Relaxed structures: W(110) on V2C(110) (ζ-Fe2N structure)

The metal film is strained to fit the substrate, and the learned potential PET-MAD placed it. DFT then relaxed the substrate's upper half and the film's two nearest planes, with the rest of the film rigid.

The interface (24 C, 48 V and 44 W atoms), relaxed in r2SCAN+rVV10:
116
Lattice="0 4.994 0 -14.5712 0 0 0 0 29.281" pbc="T T F"
V -14.273 0.359 5.5
V -6.988 0.359 5.5
V -10.632 2.138 5.5
V -3.346 2.138 5.5
C -13.554 3.677 5.989
C -6.268 3.677 5.989
C -9.911 3.813 5.989
C -2.626 3.813 5.989
V -8.106 2.959 6.362
V -0.82 2.959 6.362
V -11.749 4.532 6.363
V -4.463 4.532 6.363
V -9.254 0.386 7.074
V -1.968 0.386 7.074
C -11.069 1.248 7.144
C -7.427 1.249 7.144
C -3.784 1.248 7.144
C -0.141 1.249 7.144
V -12.897 2.11 7.074
V -5.611 2.11 7.074
V -10.301 2.918 7.968
V -3.015 2.918 7.968
V -13.944 4.572 7.967
V -6.658 4.572 7.967
V -11.441 0.382 8.883
V -4.155 0.382 8.883
V -7.798 2.115 8.883
V -0.512 2.115 8.883
V -12.499 2.876 9.702
V -5.213 2.876 9.702
V -8.856 4.615 9.702
V -1.571 4.615 9.702
C -14.334 3.745 9.756
C -10.691 3.745 9.756
C -7.048 3.745 9.756
C -3.406 3.745 9.756
C -4.561 1.286 10.646
V -13.653 0.351 10.706
V -6.383 0.391 10.696
C -11.824 1.241 10.657
C -8.197 1.242 10.666
C -0.9 1.222 10.656
V -10.018 2.119 10.689
V -2.725 2.12 10.682
V -0.125 2.83 11.516
V -11.064 4.591 11.547
V -3.778 4.673 11.484
V -7.44 2.894 11.551
V -1.351 0.359 12.43
V -5.056 2.246 12.376
V -8.68 0.492 12.475
V -12.312 1.955 12.46
V -2.434 2.865 13.194
C -4.262 3.883 13.185
C -11.516 3.626 13.257
C -0.594 3.645 13.273
C -7.844 3.795 13.28
V -13.339 4.446 13.301
V -6.066 4.793 13.295
V -9.634 2.906 13.359
V -3.663 0.5 14.247
C -1.815 1.227 14.216
C -5.382 1.426 14.24
V -10.84 0.248 14.274
C -12.739 0.995 14.319
V -14.544 1.985 14.306
C -9.127 1.389 14.493
V -7.194 2.251 14.474
V -11.976 2.669 14.914
V -4.449 3.066 14.899
V -1.412 4.365 14.944
V -8.14 4.782 14.939
W -2.186 2.083 16.166
W -12.806 0.507 16.488
W -10.17 0.933 16.771
W -6.195 3.956 16.806
W -4.9 1.644 16.908
W -14.127 2.786 16.854
W -8.868 3.537 16.942
W -3.494 4.441 16.912
W -7.53 1.258 16.985
W -0.798 0.051 17.108
W -11.485 3.278 17.115
W -4.19 3.095 19.148
W -5.516 0.38 19.175
W -2.865 0.85 19.162
W -0.202 1.343 19.202
W -12.148 1.765 19.182
W -9.494 2.216 19.19
W -6.842 2.657 19.193
W -1.562 3.56 19.207
W -13.458 4.06 19.217
W -10.815 4.526 19.224
W -8.168 4.925 19.186
W -12.805 0.397 21.486
W -10.156 0.851 21.486
W -7.507 1.305 21.486
W -4.858 1.759 21.486
W -2.208 2.213 21.486
W -14.13 2.667 21.486
W -11.481 3.121 21.486
W -8.832 3.575 21.486
W -6.182 4.029 21.486
W -3.533 4.483 21.486
W -0.884 4.937 21.486
W -5.52 0.397 23.722
W -2.871 0.851 23.722
W -0.221 1.305 23.722
W -12.143 1.759 23.722
W -9.494 2.213 23.722
W -6.845 2.667 23.722
W -4.195 3.121 23.722
W -1.546 3.575 23.722
W -13.468 4.029 23.722
W -10.818 4.483 23.722
W -8.169 4.937 23.722

The substrate's slab alone (24 C and 48 V atoms), relaxed in r2SCAN+rVV10:
72
Lattice="0 4.994 0 -14.5712 0 0 0 0 29.281" pbc="T T F"
V -14.273 0.359 5.5
V -6.988 0.359 5.5
V -10.632 2.138 5.5
V -3.346 2.138 5.5
C -13.554 3.677 5.989
C -6.268 3.677 5.989
C -9.911 3.813 5.989
C -2.626 3.813 5.989
V -8.106 2.959 6.362
V -0.82 2.959 6.362
V -11.749 4.532 6.363
V -4.463 4.532 6.363
V -9.254 0.386 7.074
V -1.968 0.386 7.074
C -11.069 1.248 7.144
C -7.427 1.249 7.144
C -3.784 1.248 7.144
C -0.141 1.249 7.144
V -12.897 2.11 7.074
V -5.611 2.11 7.074
V -10.301 2.918 7.968
V -3.015 2.918 7.968
V -13.944 4.572 7.967
V -6.658 4.572 7.967
V -11.441 0.382 8.883
V -4.155 0.382 8.883
V -7.798 2.115 8.883
V -0.512 2.115 8.883
V -12.499 2.876 9.702
V -5.213 2.876 9.702
V -8.856 4.615 9.702
V -1.571 4.615 9.702
C -14.334 3.745 9.756
C -10.691 3.745 9.756
C -7.048 3.745 9.756
C -3.406 3.745 9.756
C -8.194 1.237 10.649
C -0.908 1.237 10.649
C -11.836 1.26 10.649
C -4.551 1.26 10.649
V -13.659 0.376 10.709
V -6.373 0.376 10.709
V -10.016 2.121 10.708
V -2.731 2.121 10.708
V -7.437 2.873 11.518
V -0.151 2.873 11.518
V -11.079 4.617 11.519
V -3.794 4.617 11.519
V -8.577 0.417 12.439
V -1.292 0.417 12.439
V -12.22 2.079 12.439
V -4.934 2.079 12.439
V -9.626 2.884 13.331
V -2.34 2.884 13.331
C -11.451 3.749 13.258
C -7.809 3.741 13.258
C -4.166 3.749 13.258
C -0.523 3.741 13.258
V -13.268 4.606 13.331
V -5.983 4.606 13.331
V -10.766 0.464 14.038
V -3.48 0.464 14.038
V -14.409 2.032 14.037
V -7.123 2.032 14.037
C -12.604 1.18 14.415
C -5.318 1.18 14.415
C -8.961 1.316 14.415
C -1.675 1.316 14.415
V -11.883 2.855 14.903
V -4.598 2.855 14.903
V -8.239 4.636 14.902
V -0.954 4.636 14.902

The strained film alone (44 W atoms), relaxed in r2SCAN+rVV10:
44
Lattice="0 4.994 0 -14.5712 0 0 0 0 29.281" pbc="T T F"
W -12.641 0.426 17.12
W -9.992 0.88 17.12
W -7.343 1.334 17.12
W -4.693 1.788 17.12
W -2.044 2.242 17.12
W -13.966 2.696 17.12
W -11.317 3.15 17.12
W -8.667 3.604 17.12
W -6.018 4.058 17.12
W -3.369 4.512 17.12
W -0.719 4.966 17.12
W -5.352 0.43 19.347
W -2.703 0.884 19.347
W -0.054 1.338 19.347
W -11.976 1.792 19.347
W -9.326 2.246 19.347
W -6.677 2.7 19.347
W -4.028 3.154 19.347
W -1.378 3.608 19.347
W -13.3 4.062 19.347
W -10.651 4.516 19.347
W -8.002 4.97 19.347
W -12.638 0.429 21.634
W -9.988 0.883 21.634
W -7.339 1.337 21.634
W -4.69 1.791 21.634
W -2.04 2.245 21.634
W -13.962 2.699 21.634
W -11.313 3.153 21.634
W -8.664 3.607 21.634
W -6.014 4.061 21.634
W -3.365 4.516 21.634
W -0.716 4.97 21.634
W -5.352 0.429 23.869
W -2.703 0.883 23.869
W -0.053 1.337 23.869
W -11.975 1.791 23.869
W -9.326 2.245 23.869
W -6.677 2.699 23.869
W -4.027 3.153 23.869
W -1.378 3.607 23.869
W -13.3 4.061 23.869
W -10.651 4.516 23.869
W -8.001 4.97 23.869
